Relaxed structures from a DFT study of an adlayer of atomic O on Cu(111)

They can include metastable forms and reference structures, such as a clean host or a free molecule. Learned potentials proposed many of the starting structures, and made any amorphous part.

A slab (Cu64O), relaxed in rev-vdW-DF2 with the first 32 atoms held:
65
Lattice="10.2041 0 0 -5.102 8.837 0 0 0 20" pbc="T T F"
Cu 1.276 0.736 6
Cu 3.826 0.736 6
Cu 6.378 0.736 6
Cu 8.929 0.736 6
Cu 0 2.946 6
Cu 2.551 2.946 6
Cu 5.102 2.946 6
Cu 7.653 2.946 6
Cu -1.276 5.155 6
Cu 1.275 5.155 6
Cu 3.826 5.155 6
Cu 6.378 5.155 6
Cu -2.551 7.364 6
Cu 0 7.364 6
Cu 2.551 7.364 6
Cu 5.102 7.364 6
Cu 0 0 8.083
Cu 2.551 0 8.083
Cu 5.102 0 8.083
Cu 7.653 0 8.083
Cu -1.276 2.209 8.083
Cu 1.275 2.209 8.083
Cu 3.826 2.209 8.083
Cu 6.378 2.209 8.083
Cu -2.551 4.418 8.083
Cu 0 4.418 8.083
Cu 2.551 4.418 8.083
Cu 5.102 4.418 8.083
Cu -3.827 6.628 8.083
Cu -1.276 6.628 8.083
Cu 1.276 6.628 8.083
Cu 3.826 6.628 8.083
Cu 5.077 1.49 10.14
Cu 7.632 1.488 10.142
Cu 6.352 3.702 10.13
Cu -2.581 5.903 10.13
Cu -0.024 5.902 10.142
Cu 2.529 5.903 10.145
Cu 5.083 5.902 10.128
Cu -1.303 8.113 10.14
Cu 1.25 8.115 10.146
Cu 3.806 8.114 10.145
Cu -0.016 1.49 10.169
Cu 2.522 1.489 10.161
Cu -1.279 3.684 10.174
Cu 1.253 3.687 10.169
Cu 3.784 3.691 10.171
Cu -3.855 8.133 10.171
Cu 3.834 0.732 12.175
Cu 8.857 0.73 12.183
Cu 6.346 0.757 12.21
Cu 5.09 2.968 12.191
Cu 7.599 2.97 12.196
Cu -1.324 5.189 12.196
Cu 1.245 5.22 12.183
Cu 3.81 5.191 12.191
Cu 6.346 5.173 12.202
Cu -2.576 7.363 12.191
Cu -0.034 7.381 12.21
Cu 2.518 7.383 12.211
Cu 5.062 7.36 12.191
Cu 1.236 0.67 12.291
Cu -0.102 3.004 12.306
Cu 2.589 3.013 12.291
O 1.254 2.221 13.362

A slab (Cu64O4), relaxed in rev-vdW-DF2 with the first 32 atoms held:
68
Lattice="10.2041 0 0 -5.102 8.837 0 0 0 20" pbc="T T F"
Cu 1.276 0.736 6
Cu 3.826 0.736 6
Cu 6.378 0.736 6
Cu 8.929 0.736 6
Cu 0 2.946 6
Cu 2.551 2.946 6
Cu 5.102 2.946 6
Cu 7.653 2.946 6
Cu -1.276 5.155 6
Cu 1.275 5.155 6
Cu 3.826 5.155 6
Cu 6.378 5.155 6
Cu -2.551 7.364 6
Cu 0 7.364 6
Cu 2.551 7.364 6
Cu 5.102 7.364 6
Cu 0 0 8.083
Cu 2.551 0 8.083
Cu 5.102 0 8.083
Cu 7.653 0 8.083
Cu -1.276 2.209 8.083
Cu 1.275 2.209 8.083
Cu 3.826 2.209 8.083
Cu 6.378 2.209 8.083
Cu -2.551 4.418 8.083
Cu 0 4.418 8.083
Cu 2.551 4.418 8.083
Cu 5.102 4.418 8.083
Cu -3.827 6.628 8.083
Cu -1.276 6.628 8.083
Cu 1.276 6.628 8.083
Cu 3.826 6.628 8.083
Cu -0.005 1.484 10.139
Cu 2.533 1.483 10.133
Cu 5.097 1.484 10.139
Cu 7.634 1.483 10.133
Cu 1.263 3.68 10.139
Cu 6.365 3.681 10.139
Cu -2.556 5.903 10.139
Cu -0.018 5.901 10.133
Cu 2.546 5.902 10.139
Cu 5.084 5.902 10.133
Cu -1.288 8.098 10.139
Cu 3.814 8.098 10.139
Cu -1.29 3.69 10.224
Cu 3.812 3.69 10.224
Cu -3.842 8.109 10.224
Cu 1.26 8.108 10.224
Cu 3.809 0.745 12.111
Cu 8.91 0.747 12.111
Cu 1.258 5.164 12.111
Cu 6.36 5.165 12.111
Cu 1.253 0.694 12.293
Cu 6.356 0.692 12.293
Cu -0.06 2.98 12.288
Cu 2.579 2.984 12.293
Cu 5.043 2.978 12.288
Cu 7.681 2.986 12.293
Cu -1.297 5.112 12.292
Cu 3.806 5.11 12.293
Cu -2.612 7.399 12.288
Cu 0.026 7.403 12.293
Cu 2.491 7.398 12.288
Cu 5.128 7.405 12.293
O 1.262 2.217 13.382
O 6.365 2.216 13.382
O -1.29 6.636 13.382
O 3.813 6.634 13.382

A slab (Cu64O4), relaxed in rev-vdW-DF2 with the first 32 atoms held:
68
Lattice="10.2041 0 0 -5.102 8.837 0 0 0 20" pbc="T T F"
Cu 1.276 0.736 6
Cu 3.826 0.736 6
Cu 6.378 0.736 6
Cu 8.929 0.736 6
Cu 0 2.946 6
Cu 2.551 2.946 6
Cu 5.102 2.946 6
Cu 7.653 2.946 6
Cu -1.276 5.155 6
Cu 1.275 5.155 6
Cu 3.826 5.155 6
Cu 6.378 5.155 6
Cu -2.551 7.364 6
Cu 0 7.364 6
Cu 2.551 7.364 6
Cu 5.102 7.364 6
Cu 0 0 8.083
Cu 2.551 0 8.083
Cu 5.102 0 8.083
Cu 7.653 0 8.083
Cu -1.276 2.209 8.083
Cu 1.275 2.209 8.083
Cu 3.826 2.209 8.083
Cu 6.378 2.209 8.083
Cu -2.551 4.418 8.083
Cu 0 4.418 8.083
Cu 2.551 4.418 8.083
Cu 5.102 4.418 8.083
Cu -3.827 6.628 8.083
Cu -1.276 6.628 8.083
Cu 1.276 6.628 8.083
Cu 3.826 6.628 8.083
Cu -0.004 1.483 10.142
Cu 2.537 1.49 10.134
Cu 5.098 1.484 10.134
Cu 7.636 1.492 10.136
Cu 1.273 3.682 10.14
Cu -2.567 5.898 10.14
Cu -0.023 5.883 10.127
Cu 2.549 5.904 10.134
Cu -1.308 8.107 10.128
Cu 3.824 8.094 10.145
Cu -1.281 3.688 10.207
Cu 3.815 3.692 10.215
Cu 6.36 3.694 10.156
Cu 5.097 5.892 10.154
Cu -3.842 8.114 10.21
Cu 1.28 8.116 10.179
Cu 3.803 0.721 12.124
Cu 8.913 0.746 12.114
Cu 1.24 5.179 12.126
Cu -0.017 7.379 12.148
Cu 6.331 5.144 12.228
Cu 1.264 0.696 12.275
Cu 6.337 0.677 12.288
Cu -0.048 2.994 12.275
Cu 2.583 2.985 12.278
Cu 5.032 2.966 12.269
Cu 7.698 2.956 12.27
Cu 3.796 5.11 12.27
Cu -1.242 5.17 12.291
Cu -2.535 7.413 12.293
Cu 2.462 7.392 12.287
Cu 5.114 7.432 12.277
O 1.276 2.226 13.371
O 6.356 2.22 13.36
O -2.589 5.88 13.397
O 3.805 6.631 13.357

A slab (Cu64O4), relaxed in rev-vdW-DF2 with the first 32 atoms held:
68
Lattice="10.2041 0 0 -5.102 8.837 0 0 0 20" pbc="T T F"
Cu 1.276 0.736 6
Cu 3.826 0.736 6
Cu 6.378 0.736 6
Cu 8.929 0.736 6
Cu 0 2.946 6
Cu 2.551 2.946 6
Cu 5.102 2.946 6
Cu 7.653 2.946 6
Cu -1.276 5.155 6
Cu 1.275 5.155 6
Cu 3.826 5.155 6
Cu 6.378 5.155 6
Cu -2.551 7.364 6
Cu 0 7.364 6
Cu 2.551 7.364 6
Cu 5.102 7.364 6
Cu 0 0 8.083
Cu 2.551 0 8.083
Cu 5.102 0 8.083
Cu 7.653 0 8.083
Cu -1.276 2.209 8.083
Cu 1.275 2.209 8.083
Cu 3.826 2.209 8.083
Cu 6.378 2.209 8.083
Cu -2.551 4.418 8.083
Cu 0 4.418 8.083
Cu 2.551 4.418 8.083
Cu 5.102 4.418 8.083
Cu -3.827 6.628 8.083
Cu -1.276 6.628 8.083
Cu 1.276 6.628 8.083
Cu 3.826 6.628 8.083
Cu 2.538 1.48 10.135
Cu 7.64 1.48 10.135
Cu -0.013 5.899 10.135
Cu 5.089 5.899 10.135
Cu -0.014 1.466 10.158
Cu 5.088 1.466 10.158
Cu -1.301 3.697 10.157
Cu 1.275 3.697 10.158
Cu 3.801 3.697 10.157
Cu 6.377 3.697 10.158
Cu -2.564 5.884 10.158
Cu 2.538 5.884 10.158
Cu -3.852 8.115 10.157
Cu -1.277 8.115 10.158
Cu 1.25 8.115 10.157
Cu 3.826 8.115 10.158
Cu -0.016 2.954 12.139
Cu 5.086 2.954 12.139
Cu -2.567 7.373 12.139
Cu 2.535 7.373 12.139
Cu 1.217 0.716 12.288
Cu 3.843 0.726 12.283
Cu 6.319 0.716 12.288
Cu 8.945 0.726 12.283
Cu 2.54 3.006 12.288
Cu 7.642 3.006 12.288
Cu -1.333 5.135 12.288
Cu 1.292 5.145 12.283
Cu 3.769 5.134 12.288
Cu 6.394 5.145 12.283
Cu -0.012 7.424 12.288
Cu 5.09 7.424 12.288
O 2.524 1.488 13.397
O 7.626 1.488 13.398
O -0.028 5.907 13.399
O 5.076 5.906 13.398

A slab (Cu64O4), relaxed in rev-vdW-DF2 with the first 32 atoms held:
68
Lattice="10.2041 0 0 -5.102 8.837 0 0 0 20" pbc="T T F"
Cu 1.276 0.736 6
Cu 3.826 0.736 6
Cu 6.378 0.736 6
Cu 8.929 0.736 6
Cu 0 2.946 6
Cu 2.551 2.946 6
Cu 5.102 2.946 6
Cu 7.653 2.946 6
Cu -1.276 5.155 6
Cu 1.275 5.155 6
Cu 3.826 5.155 6
Cu 6.378 5.155 6
Cu -2.551 7.364 6
Cu 0 7.364 6
Cu 2.551 7.364 6
Cu 5.102 7.364 6
Cu 0 0 8.083
Cu 2.551 0 8.083
Cu 5.102 0 8.083
Cu 7.653 0 8.083
Cu -1.276 2.209 8.083
Cu 1.275 2.209 8.083
Cu 3.826 2.209 8.083
Cu 6.378 2.209 8.083
Cu -2.551 4.418 8.083
Cu 0 4.418 8.083
Cu 2.551 4.418 8.083
Cu 5.102 4.418 8.083
Cu -3.827 6.628 8.083
Cu -1.276 6.628 8.083
Cu 1.276 6.628 8.083
Cu 3.826 6.628 8.083
Cu 2.533 1.484 10.131
Cu 7.641 1.47 10.135
Cu 1.263 3.679 10.135
Cu 6.36 3.693 10.131
Cu -0.018 5.902 10.131
Cu 5.09 5.888 10.135
Cu -1.288 8.098 10.135
Cu 3.809 8.111 10.131
Cu -0.024 1.477 10.17
Cu 5.105 1.488 10.189
Cu -1.272 3.697 10.189
Cu 3.803 3.686 10.17
Cu -2.575 5.896 10.17
Cu 2.554 5.906 10.189
Cu -3.824 8.115 10.189
Cu 1.252 8.105 10.17
Cu 3.803 0.746 12.142
Cu 7.63 2.955 12.142
Cu 1.252 5.164 12.142
Cu 5.079 7.373 12.142
Cu 8.934 0.762 12.226
Cu 2.557 2.971 12.226
Cu 6.383 5.181 12.226
Cu 0.005 7.39 12.226
Cu 1.252 0.685 12.281
Cu 6.306 0.776 12.285
Cu 5.078 2.894 12.281
Cu -0.072 2.985 12.285
Cu -1.299 5.103 12.281
Cu 3.755 5.194 12.285
Cu 2.527 7.312 12.281
Cu -2.623 7.404 12.285
O 7.636 0.009 13.369
O 1.258 2.218 13.369
O 5.085 4.428 13.369
O -1.293 6.637 13.369

A slab (Cu64O5), relaxed in rev-vdW-DF2 with the first 32 atoms held:
69
Lattice="10.2041 0 0 -5.102 8.837 0 0 0 20" pbc="T T F"
Cu 1.276 0.736 6
Cu 3.826 0.736 6
Cu 6.378 0.736 6
Cu 8.929 0.736 6
Cu 0 2.946 6
Cu 2.551 2.946 6
Cu 5.102 2.946 6
Cu 7.653 2.946 6
Cu -1.276 5.155 6
Cu 1.275 5.155 6
Cu 3.826 5.155 6
Cu 6.378 5.155 6
Cu -2.551 7.364 6
Cu 0 7.364 6
Cu 2.551 7.364 6
Cu 5.102 7.364 6
Cu 0 0 8.083
Cu 2.551 0 8.083
Cu 5.102 0 8.083
Cu 7.653 0 8.083
Cu -1.276 2.209 8.083
Cu 1.275 2.209 8.083
Cu 3.826 2.209 8.083
Cu 6.378 2.209 8.083
Cu -2.551 4.418 8.083
Cu 0 4.418 8.083
Cu 2.551 4.418 8.083
Cu 5.102 4.418 8.083
Cu -3.827 6.628 8.083
Cu -1.276 6.628 8.083
Cu 1.276 6.628 8.083
Cu 3.826 6.628 8.083
Cu 0.003 1.489 10.136
Cu 7.626 1.482 10.137
Cu -2.576 5.901 10.144
Cu -0.008 5.918 10.13
Cu 2.54 5.896 10.148
Cu 5.089 5.89 10.136
Cu -1.276 8.097 10.137
Cu 2.549 1.471 10.15
Cu 5.085 1.479 10.153
Cu -1.283 3.686 10.194
Cu 1.256 3.704 10.16
Cu 3.805 3.68 10.184
Cu 6.37 3.696 10.153
Cu -3.847 8.111 10.175
Cu 1.254 8.105 10.184
Cu 3.809 8.098 10.167
Cu 8.92 0.741 12.128
Cu 1.218 0.685 12.248
Cu 6.392 0.683 12.243
Cu 3.842 0.759 12.199
Cu 2.57 2.975 12.239
Cu 5.04 2.962 12.249
Cu 1.238 5.149 12.184
Cu 3.787 5.127 12.241
Cu -1.266 5.199 12.16
Cu -2.539 7.339 12.202
Cu 2.56 7.42 12.24
Cu -0.065 3 12.279
Cu 7.701 3.004 12.274
Cu 6.424 5.177 12.255
Cu 5.096 7.408 12.268
O 1.261 2.212 13.341
O 6.371 2.227 13.339
Cu -0.038 7.341 13.324
O 5.073 5.888 13.375
O 1.528 6.462 13.492
O -1.571 8.28 13.506

A slab (Cu64O5), relaxed in rev-vdW-DF2 with the first 32 atoms held:
69
Lattice="10.2041 0 0 -5.102 8.837 0 0 0 20" pbc="T T F"
Cu 1.276 0.736 6
Cu 3.826 0.736 6
Cu 6.378 0.736 6
Cu 8.929 0.736 6
Cu 0 2.946 6
Cu 2.551 2.946 6
Cu 5.102 2.946 6
Cu 7.653 2.946 6
Cu -1.276 5.155 6
Cu 1.275 5.155 6
Cu 3.826 5.155 6
Cu 6.378 5.155 6
Cu -2.551 7.364 6
Cu 0 7.364 6
Cu 2.551 7.364 6
Cu 5.102 7.364 6
Cu 0 0 8.083
Cu 2.551 0 8.083
Cu 5.102 0 8.083
Cu 7.653 0 8.083
Cu -1.276 2.209 8.083
Cu 1.275 2.209 8.083
Cu 3.826 2.209 8.083
Cu 6.378 2.209 8.083
Cu -2.551 4.418 8.083
Cu 0 4.418 8.083
Cu 2.551 4.418 8.083
Cu 5.102 4.418 8.083
Cu -3.827 6.628 8.083
Cu -1.276 6.628 8.083
Cu 1.276 6.628 8.083
Cu 3.826 6.628 8.083
Cu 2.526 1.473 10.141
Cu 7.639 1.458 10.138
Cu 1.266 3.682 10.127
Cu 6.35 3.694 10.134
Cu -0.017 5.899 10.126
Cu -3.807 8.122 10.147
Cu -1.299 8.095 10.139
Cu 0 1.467 10.18
Cu 5.069 1.464 10.222
Cu -1.282 3.688 10.166
Cu 3.811 3.684 10.152
Cu -2.57 5.914 10.183
Cu 2.554 5.907 10.178
Cu 5.1 5.916 10.156
Cu 1.257 8.107 10.153
Cu 3.839 8.109 10.155
Cu 7.626 2.949 12.126
Cu 3.684 0.669 12.201
Cu 8.966 0.803 12.235
Cu 2.574 2.942 12.174
Cu -0.063 2.975 12.217
Cu -1.302 5.11 12.218
Cu 1.268 5.169 12.159
Cu 6.429 5.178 12.232
Cu 0.002 7.409 12.177
Cu 5.152 7.41 12.162
Cu 6.286 0.769 12.276
Cu 5.064 2.874 12.272
Cu 3.776 5.208 12.259
Cu 2.556 7.322 12.255
O 7.641 0.016 13.332
O 5.087 4.422 13.336
Cu 1.229 0.94 13.377
Cu -2.421 7.252 13.38
O 1.277 2.748 13.525
O -0.835 6.389 13.52
O -4.044 7.999 13.624

A slab (Cu64O5), relaxed in rev-vdW-DF2 with the first 32 atoms held:
69
Lattice="10.2041 0 0 -5.102 8.837 0 0 0 20" pbc="T T F"
Cu 1.276 0.736 6
Cu 3.826 0.736 6
Cu 6.378 0.736 6
Cu 8.929 0.736 6
Cu 0 2.946 6
Cu 2.551 2.946 6
Cu 5.102 2.946 6
Cu 7.653 2.946 6
Cu -1.276 5.155 6
Cu 1.275 5.155 6
Cu 3.826 5.155 6
Cu 6.378 5.155 6
Cu -2.551 7.364 6
Cu 0 7.364 6
Cu 2.551 7.364 6
Cu 5.102 7.364 6
Cu 0 0 8.083
Cu 2.551 0 8.083
Cu 5.102 0 8.083
Cu 7.653 0 8.083
Cu -1.276 2.209 8.083
Cu 1.275 2.209 8.083
Cu 3.826 2.209 8.083
Cu 6.378 2.209 8.083
Cu -2.551 4.418 8.083
Cu 0 4.418 8.083
Cu 2.551 4.418 8.083
Cu 5.102 4.418 8.083
Cu -3.827 6.628 8.083
Cu -1.276 6.628 8.083
Cu 1.276 6.628 8.083
Cu 3.826 6.628 8.083
Cu 0.012 1.472 10.147
Cu 2.53 1.466 10.132
Cu 0 5.91 10.121
Cu 5.088 5.904 10.149
Cu 5.078 1.479 10.16
Cu 7.651 1.473 10.151
Cu -1.284 3.67 10.158
Cu 1.245 3.704 10.161
Cu 3.81 3.685 10.173
Cu 6.371 3.689 10.163
Cu -2.58 5.906 10.163
Cu 2.548 5.896 10.152
Cu -3.847 8.125 10.166
Cu -1.289 8.098 10.155
Cu 1.269 8.117 10.158
Cu 3.817 8.117 10.175
Cu -1.279 5.157 12.123
Cu 6.379 0.718 12.21
Cu 8.952 0.709 12.22
Cu 3.802 0.777 12.192
Cu 2.503 2.917 12.16
Cu 0.018 2.987 12.242
Cu -2.554 7.327 12.236
Cu -0.046 7.381 12.21
Cu 2.581 7.424 12.247
Cu 5.102 7.422 12.243
Cu 5.005 2.953 12.265
Cu 7.689 3.017 12.252
Cu 1.256 5.089 12.253
Cu 3.772 5.111 12.273
Cu 6.416 5.16 12.276
Cu 1.279 0.793 13.319
O 6.371 2.229 13.331
O 1.271 6.621 13.328
O 5.08 5.905 13.373
O -0.296 1.665 13.529
O -2.289 8.696 13.504

A slab (Cu64O5), relaxed in rev-vdW-DF2 with the first 32 atoms held:
69
Lattice="10.2041 0 0 -5.102 8.837 0 0 0 20" pbc="T T F"
Cu 1.276 0.736 6
Cu 3.826 0.736 6
Cu 6.378 0.736 6
Cu 8.929 0.736 6
Cu 0 2.946 6
Cu 2.551 2.946 6
Cu 5.102 2.946 6
Cu 7.653 2.946 6
Cu -1.276 5.155 6
Cu 1.275 5.155 6
Cu 3.826 5.155 6
Cu 6.378 5.155 6
Cu -2.551 7.364 6
Cu 0 7.364 6
Cu 2.551 7.364 6
Cu 5.102 7.364 6
Cu 0 0 8.083
Cu 2.551 0 8.083
Cu 5.102 0 8.083
Cu 7.653 0 8.083
Cu -1.276 2.209 8.083
Cu 1.275 2.209 8.083
Cu 3.826 2.209 8.083
Cu 6.378 2.209 8.083
Cu -2.551 4.418 8.083
Cu 0 4.418 8.083
Cu 2.551 4.418 8.083
Cu 5.102 4.418 8.083
Cu -3.827 6.628 8.083
Cu -1.276 6.628 8.083
Cu 1.276 6.628 8.083
Cu 3.826 6.628 8.083
Cu -0.009 1.484 10.148
Cu 2.55 1.47 10.145
Cu 5.083 1.47 10.142
Cu 3.816 3.689 10.131
Cu -2.57 5.911 10.136
Cu 0.003 5.912 10.141
Cu 2.547 5.894 10.143
Cu 5.09 5.901 10.143
Cu -3.821 8.094 10.137
Cu 1.252 8.089 10.14
Cu 7.644 1.483 10.15
Cu -1.286 3.728 10.189
Cu 1.257 3.684 10.191
Cu 6.377 3.683 10.189
Cu -1.283 8.077 10.158
Cu 3.816 8.115 10.197
Cu 1.272 0.708 12.136
Cu 6.348 0.698 12.135
Cu 3.808 0.695 12.177
Cu 5.123 2.889 12.25
Cu 1.205 5.12 12.222
Cu 6.424 5.125 12.217
Cu 3.818 5.192 12.221
Cu -1.289 5.37 12.174
Cu 2.565 7.402 12.219
Cu 5.066 7.404 12.214
Cu 8.912 0.686 12.269
Cu 2.502 2.892 12.255
Cu 0.021 2.99 12.265
Cu 7.606 2.984 12.27
O 3.82 3.675 13.344
O 8.919 2.203 13.363
Cu -2.707 7.454 13.41
Cu 0.118 7.472 13.427
O 1.588 6.438 13.491
O 6.02 6.428 13.501
O -1.302 8.534 13.762

A slab (Cu64O6), relaxed in rev-vdW-DF2 with the first 32 atoms held:
70
Lattice="10.2041 0 0 -5.102 8.837 0 0 0 20" pbc="T T F"
Cu 1.276 0.736 6
Cu 3.826 0.736 6
Cu 6.378 0.736 6
Cu 8.929 0.736 6
Cu 0 2.946 6
Cu 2.551 2.946 6
Cu 5.102 2.946 6
Cu 7.653 2.946 6
Cu -1.276 5.155 6
Cu 1.275 5.155 6
Cu 3.826 5.155 6
Cu 6.378 5.155 6
Cu -2.551 7.364 6
Cu 0 7.364 6
Cu 2.551 7.364 6
Cu 5.102 7.364 6
Cu 0 0 8.083
Cu 2.551 0 8.083
Cu 5.102 0 8.083
Cu 7.653 0 8.083
Cu -1.276 2.209 8.083
Cu 1.275 2.209 8.083
Cu 3.826 2.209 8.083
Cu 6.378 2.209 8.083
Cu -2.551 4.418 8.083
Cu 0 4.418 8.083
Cu 2.551 4.418 8.083
Cu 5.102 4.418 8.083
Cu -3.827 6.628 8.083
Cu -1.276 6.628 8.083
Cu 1.276 6.628 8.083
Cu 3.826 6.628 8.083
Cu -0.003 1.474 10.148
Cu 5.124 1.474 10.139
Cu 3.809 3.706 10.13
Cu 6.368 3.705 10.136
Cu -1.269 8.09 10.135
Cu 3.829 8.091 10.14
Cu 2.555 1.477 10.167
Cu 7.648 1.469 10.151
Cu -1.277 3.703 10.153
Cu 1.261 3.7 10.152
Cu -2.565 5.878 10.155
Cu -0.033 5.905 10.166
Cu 2.54 5.879 10.16
Cu 5.058 5.91 10.193
Cu -3.834 8.076 10.169
Cu 1.277 8.058 10.21
Cu 5.057 2.96 12.149
Cu 1.355 0.74 12.2
Cu 3.868 0.727 12.162
Cu 8.89 0.738 12.193
Cu 6.359 0.797 12.233
Cu 2.559 2.904 12.217
Cu 0.024 2.966 12.184
Cu 7.564 2.969 12.196
Cu 6.372 5.16 12.162
Cu 1.133 5.276 12.194
Cu 2.749 7.225 12.209
Cu -2.541 7.384 12.157
Cu -1.357 5.127 13.326
Cu 0.152 7.576 13.347
O 0.034 0.32 13.44
Cu 3.781 4.944 13.377
Cu 5.24 7.364 13.355
O -1.314 3.328 13.457
O 2.119 4.249 13.456
O 1.806 8.312 13.459
O -1.492 6.902 13.638
O 5.427 5.6 13.717

A slab (Cu64O6), relaxed in rev-vdW-DF2 with the first 32 atoms held:
70
Lattice="10.2041 0 0 -5.102 8.837 0 0 0 20" pbc="T T F"
Cu 1.276 0.736 6
Cu 3.826 0.736 6
Cu 6.378 0.736 6
Cu 8.929 0.736 6
Cu 0 2.946 6
Cu 2.551 2.946 6
Cu 5.102 2.946 6
Cu 7.653 2.946 6
Cu -1.276 5.155 6
Cu 1.275 5.155 6
Cu 3.826 5.155 6
Cu 6.378 5.155 6
Cu -2.551 7.364 6
Cu 0 7.364 6
Cu 2.551 7.364 6
Cu 5.102 7.364 6
Cu 0 0 8.083
Cu 2.551 0 8.083
Cu 5.102 0 8.083
Cu 7.653 0 8.083
Cu -1.276 2.209 8.083
Cu 1.275 2.209 8.083
Cu 3.826 2.209 8.083
Cu 6.378 2.209 8.083
Cu -2.551 4.418 8.083
Cu 0 4.418 8.083
Cu 2.551 4.418 8.083
Cu 5.102 4.418 8.083
Cu -3.827 6.628 8.083
Cu -1.276 6.628 8.083
Cu 1.276 6.628 8.083
Cu 3.826 6.628 8.083
Cu 5.075 1.476 10.144
Cu 6.385 3.664 10.14
Cu -2.531 5.894 10.14
Cu 2.551 5.884 10.132
Cu -1.291 8.122 10.143
Cu 3.833 8.104 10.132
Cu -0.001 1.482 10.152
Cu 2.508 1.498 10.155
Cu 7.651 1.496 10.153
Cu -1.284 3.687 10.228
Cu 1.267 3.678 10.152
Cu 3.811 3.673 10.167
Cu -0.021 5.881 10.153
Cu 5.138 5.871 10.188
Cu -3.826 8.119 10.167
Cu 1.269 8.104 10.171
Cu 3.748 0.781 12.147
Cu 6.346 0.697 12.209
Cu 8.848 0.78 12.166
Cu 0.112 2.882 12.176
Cu 5.062 3.013 12.189
Cu 6.531 5.067 12.186
Cu 1.197 5.202 12.166
Cu 3.908 5.167 12.205
Cu 5.133 7.287 12.206
Cu -2.629 7.364 12.189
Cu 0.018 7.411 12.209
Cu 2.549 7.365 12.172
Cu 1.087 0.595 13.311
Cu 7.639 2.827 13.347
Cu 2.58 3.184 13.313
Cu -1.18 5.226 13.348
O 6.027 2.04 13.476
O 2.544 4.994 13.488
O -1.305 7.017 13.476
O 4.605 8.558 13.487
O 2.682 1.4 13.551
O -0.904 3.468 13.652

A slab (Cu64O8), relaxed in rev-vdW-DF2 with the first 32 atoms held:
72
Lattice="10.2041 0 0 -5.102 8.837 0 0 0 20" pbc="T T F"
Cu 1.276 0.736 6
Cu 3.826 0.736 6
Cu 6.378 0.736 6
Cu 8.929 0.736 6
Cu 0 2.946 6
Cu 2.551 2.946 6
Cu 5.102 2.946 6
Cu 7.653 2.946 6
Cu -1.276 5.155 6
Cu 1.275 5.155 6
Cu 3.826 5.155 6
Cu 6.378 5.155 6
Cu -2.551 7.364 6
Cu 0 7.364 6
Cu 2.551 7.364 6
Cu 5.102 7.364 6
Cu 0 0 8.083
Cu 2.551 0 8.083
Cu 5.102 0 8.083
Cu 7.653 0 8.083
Cu -1.276 2.209 8.083
Cu 1.275 2.209 8.083
Cu 3.826 2.209 8.083
Cu 6.378 2.209 8.083
Cu -2.551 4.418 8.083
Cu 0 4.418 8.083
Cu 2.551 4.418 8.083
Cu 5.102 4.418 8.083
Cu -3.827 6.628 8.083
Cu -1.276 6.628 8.083
Cu 1.276 6.628 8.083
Cu 3.826 6.628 8.083
Cu -0.004 1.457 10.089
Cu -1.289 3.691 10.146
Cu 1.287 3.694 10.089
Cu 3.799 3.698 10.121
Cu 2.547 5.876 10.089
Cu -3.854 8.117 10.121
Cu 1.262 8.109 10.146
Cu 3.838 8.113 10.089
Cu 2.526 1.487 10.246
Cu 5.078 1.486 10.198
Cu 7.639 1.482 10.19
Cu 6.355 3.697 10.198
Cu -2.575 5.905 10.198
Cu -0.014 5.9 10.19
Cu 5.077 5.906 10.247
Cu -1.298 8.116 10.198
O -0.679 3.339 12.05
Cu 10.171 0.02 12.072
Cu 2.518 4.439 12.073
O 1.871 7.759 12.05
Cu 3.815 0.744 12.242
Cu 1.064 2.333 12.201
Cu 4.862 3.086 12.215
Cu 6.368 5.162 12.243
Cu 3.613 6.752 12.201
Cu -2.791 7.504 12.216
Cu 6.543 0.663 12.487
Cu 7.802 2.841 12.488
Cu -1.108 5.08 12.487
Cu 0.148 7.26 12.487
O 6.255 2.282 13.246
O -1.398 6.699 13.245
O 10.034 0.1 13.962
Cu 1.596 0.557 13.978
Cu 2.868 2.759 13.978
O 2.381 4.517 13.963
Cu 4.147 4.976 13.978
Cu 5.418 7.178 13.978
O 3.345 1.015 14.071
O 5.896 5.435 14.07

A slab (Cu64O8), relaxed in rev-vdW-DF2 with the first 32 atoms held:
72
Lattice="10.2041 0 0 -5.102 8.837 0 0 0 20" pbc="T T F"
Cu 1.276 0.736 6
Cu 3.826 0.736 6
Cu 6.378 0.736 6
Cu 8.929 0.736 6
Cu 0 2.946 6
Cu 2.551 2.946 6
Cu 5.102 2.946 6
Cu 7.653 2.946 6
Cu -1.276 5.155 6
Cu 1.275 5.155 6
Cu 3.826 5.155 6
Cu 6.378 5.155 6
Cu -2.551 7.364 6
Cu 0 7.364 6
Cu 2.551 7.364 6
Cu 5.102 7.364 6
Cu 0 0 8.083
Cu 2.551 0 8.083
Cu 5.102 0 8.083
Cu 7.653 0 8.083
Cu -1.276 2.209 8.083
Cu 1.275 2.209 8.083
Cu 3.826 2.209 8.083
Cu 6.378 2.209 8.083
Cu -2.551 4.418 8.083
Cu 0 4.418 8.083
Cu 2.551 4.418 8.083
Cu 5.102 4.418 8.083
Cu -3.827 6.628 8.083
Cu -1.276 6.628 8.083
Cu 1.276 6.628 8.083
Cu 3.826 6.628 8.083
Cu 0.013 1.443 10.08
Cu 5.083 1.474 10.096
Cu 6.378 3.642 10.102
Cu 1.307 3.686 10.079
Cu -2.516 5.91 10.102
Cu 2.535 5.91 10.147
Cu 5.102 5.891 10.133
Cu -1.286 8.116 10.096
Cu 3.802 8.105 10.147
Cu 7.614 1.464 10.188
Cu 3.799 3.667 10.225
Cu -0.013 5.929 10.189
Cu -3.828 8.132 10.225
Cu 1.211 8.137 10.219
Cu -1.272 3.68 10.251
Cu 2.567 1.464 10.361
Cu 8.89 0.739 12.121
Cu 0.991 2.375 12.121
Cu 5.141 2.832 12.136
Cu 1.254 5.186 12.121
O 5.182 5.845 12.136
Cu -2.434 7.386 12.136
Cu 4.373 0.42 12.19
O -0.722 3.361 12.232
Cu 6.799 4.91 12.167
Cu 2.498 7.395 12.15
Cu 3.676 4.992 12.682
Cu 5.168 7.575 12.681
Cu 7.818 2.844 12.829
Cu -1.106 5.061 12.828
O -0.034 0.358 13.495
O 2.223 4.268 13.495
Cu 1.768 0.5 13.565
Cu 6.606 0.691 13.604
O 6.251 2.475 13.64
Cu 3.003 2.637 13.566
O -1.569 6.603 13.639
Cu 0.153 7.187 13.604
O 3.523 0.911 13.833
O 1.846 7.77 13.874
